Relaxed surfaces of Cu2La4Te3 (C2/m)

Miller indices refer to the conventional cell with roughly a = 7.7 Å, b = 4.4 Å, c = 16.0 Å, beta = 92.9°. A slab's termination, or an adsorbate's site, needn't be the most stable one. Unless it was free, the lattice is the bulk crystal's, which may come from another functional.

A (20-3) slab (6 Cu, 12 La and 9 Te atoms), relaxed in RPBE:
27
Lattice="4.4481 0 0 2.2241 19.5542 0 0 0 23.1072" pbc="T T F"
Te 4.446 10.908 8.046
Te 4.447 6.168 8.133
Te 4.446 15.639 8.13
Cu 4.446 1.573 8.401
La 2.222 13.29 8.431
La 2.223 3.737 8.486
La 2.222 8.537 8.483
La 2.222 18.039 8.907
Cu 2.222 0.77 9.131
Cu 4.447 18.792 11.075
La 4.45 1.503 11.498
La 4.447 11.008 11.513
Te 2.223 13.361 11.505
Te 2.225 3.962 11.602
La 4.449 6.316 11.595
Te 2.224 8.662 11.554
La 4.446 15.821 11.609
Cu 2.225 18.086 12.032
Cu 2.226 16.554 13.976
La 4.45 18.839 14.2
La 2.226 8.787 14.625
La 2.225 13.586 14.621
La 2.226 4.034 14.677
Cu 4.45 15.751 14.706
Te 4.45 1.685 14.977
Te 4.449 11.155 14.974
Te 4.45 6.416 15.061

A (20-3) slab with H added as an adsorbate (12 Cu, 1 H, 24 La and 18 Te atoms), relaxed in RPBE with the first 34 atoms held:
55
Lattice="8.8962 0 0 2.2241 19.5542 0 0 0 23.1072" pbc="T T F"
Te 4.446 10.908 6.796
Te 8.895 10.908 6.796
Te 4.447 6.168 6.883
Te 8.895 6.168 6.883
Te 4.446 15.639 6.88
Te 8.894 15.639 6.88
Cu 4.446 1.573 7.151
Cu 8.894 1.573 7.151
La 2.223 3.737 7.236
La 6.671 3.737 7.236
La 2.222 8.537 7.233
La 6.671 8.537 7.233
La 2.222 13.29 7.181
La 6.67 13.29 7.181
La 2.222 18.039 7.657
La 6.67 18.039 7.657
Cu 2.222 0.77 7.881
Cu 6.67 0.77 7.881
Cu 4.447 18.792 9.825
Cu 8.895 18.792 9.825
La 4.45 1.503 10.248
La 8.899 1.503 10.248
La 4.449 6.316 10.345
La 8.897 6.316 10.345
Te 2.224 8.662 10.304
Te 6.672 8.662 10.304
La 4.447 11.008 10.263
La 8.895 11.008 10.263
Te 2.223 13.361 10.255
Te 6.671 13.361 10.255
Te 2.225 3.962 10.352
Te 6.674 3.962 10.352
La 4.446 15.821 10.359
La 8.894 15.821 10.359
Cu 2.205 18.047 10.761
Cu 6.689 18.049 10.762
H 2.225 0.697 10.994
Cu 2.226 16.54 12.726
Cu 6.671 16.541 12.726
La 8.897 18.831 12.938
La 4.45 18.878 12.903
La 2.226 4.057 13.433
La 6.674 4.055 13.425
La 2.227 8.781 13.375
La 6.672 8.776 13.373
La 2.218 13.569 13.374
La 6.679 13.57 13.372
Cu 4.448 15.721 13.449
Cu 8.897 15.746 13.463
Te 4.456 1.695 13.725
Te 8.892 1.694 13.727
Te 8.896 11.148 13.723
Te 4.45 11.151 13.72
Te 4.447 6.421 13.816
Te 8.9 6.422 13.816
